Relaxed structures: Ni(111) on TaN(110) (rock salt structure)

The metal film is strained to fit the substrate, and the learned potential PET-MAD placed it. DFT then relaxed the substrate's upper half and the film's two nearest planes, with the rest of the film rigid.

The substrate's slab alone (24 N and 24 Ta atoms), relaxed in r2SCAN+rVV10:
48
Lattice="0 4.387 0 -12.4084 0 0 0 0 26.7259" pbc="T T F"
N -9.306 2.274 5.5
N -6.204 2.274 5.5
N -3.102 2.274 5.5
N 0 2.274 5.5
Ta -9.306 0.008 5.679
Ta -6.204 0.008 5.679
Ta -3.102 0.008 5.679
Ta 0 0.008 5.679
Ta -10.857 2.477 6.866
Ta -7.755 2.477 6.866
Ta -4.653 2.477 6.866
Ta -1.551 2.477 6.866
N -10.857 0.369 7.075
N -7.755 0.369 7.075
N -4.653 0.369 7.075
N -1.551 0.369 7.075
Ta -9.306 0 8.581
Ta -6.204 0 8.581
Ta -3.102 0 8.581
Ta 0 0 8.581
N -9.306 2.193 8.581
N -6.204 2.193 8.581
N -3.102 2.193 8.581
N 0 2.193 8.581
N -10.857 0.275 10.101
N -7.755 0.275 10.101
N -4.653 0.275 10.101
N -1.55 0.275 10.101
Ta -10.858 2.45 10.081
Ta -7.756 2.45 10.081
Ta -4.654 2.45 10.081
Ta -1.552 2.45 10.081
N -9.306 2.097 11.58
N -6.204 2.097 11.58
N -3.102 2.097 11.58
N 0 2.097 11.58
Ta -9.306 4.381 11.807
Ta -6.204 4.381 11.807
Ta -3.102 4.381 11.807
Ta 0 4.381 11.807
Ta -10.857 2.447 12.992
Ta -7.755 2.447 12.992
Ta -4.653 2.447 12.992
Ta -1.551 2.447 12.992
N -10.857 0.193 13.181
N -7.755 0.193 13.181
N -4.653 0.193 13.181
N -1.551 0.193 13.181

The strained film alone (40 Ni atoms), relaxed in r2SCAN+rVV10:
40
Lattice="0 4.387 0 -12.4084 0 0 0 0 26.7259" pbc="T T F"
Ni -9.959 0.695 15.463
Ni -7.477 0.695 15.463
Ni -4.995 0.695 15.463
Ni -2.513 0.695 15.463
Ni -0.032 0.695 15.463
Ni -11.199 2.888 15.463
Ni -8.718 2.888 15.463
Ni -6.236 2.888 15.463
Ni -3.754 2.888 15.463
Ni -1.273 2.888 15.463
Ni -9.959 2.138 17.416
Ni -7.478 2.138 17.416
Ni -4.996 2.138 17.416
Ni -2.514 2.138 17.416
Ni -0.032 2.138 17.416
Ni -11.2 4.331 17.416
Ni -8.719 4.331 17.416
Ni -6.237 4.331 17.416
Ni -3.755 4.331 17.416
Ni -1.273 4.331 17.416
Ni -11.202 1.386 19.377
Ni -8.72 1.386 19.377
Ni -6.238 1.386 19.377
Ni -3.756 1.386 19.377
Ni -1.275 1.386 19.377
Ni -9.961 3.579 19.377
Ni -7.479 3.579 19.377
Ni -4.997 3.579 19.377
Ni -2.516 3.579 19.377
Ni -0.034 3.579 19.377
Ni -9.961 0.655 21.379
Ni -7.479 0.655 21.379
Ni -4.997 0.655 21.379
Ni -2.516 0.655 21.379
Ni -0.034 0.655 21.379
Ni -11.202 2.848 21.379
Ni -8.72 2.848 21.379
Ni -6.238 2.848 21.379
Ni -3.757 2.848 21.379
Ni -1.275 2.848 21.379
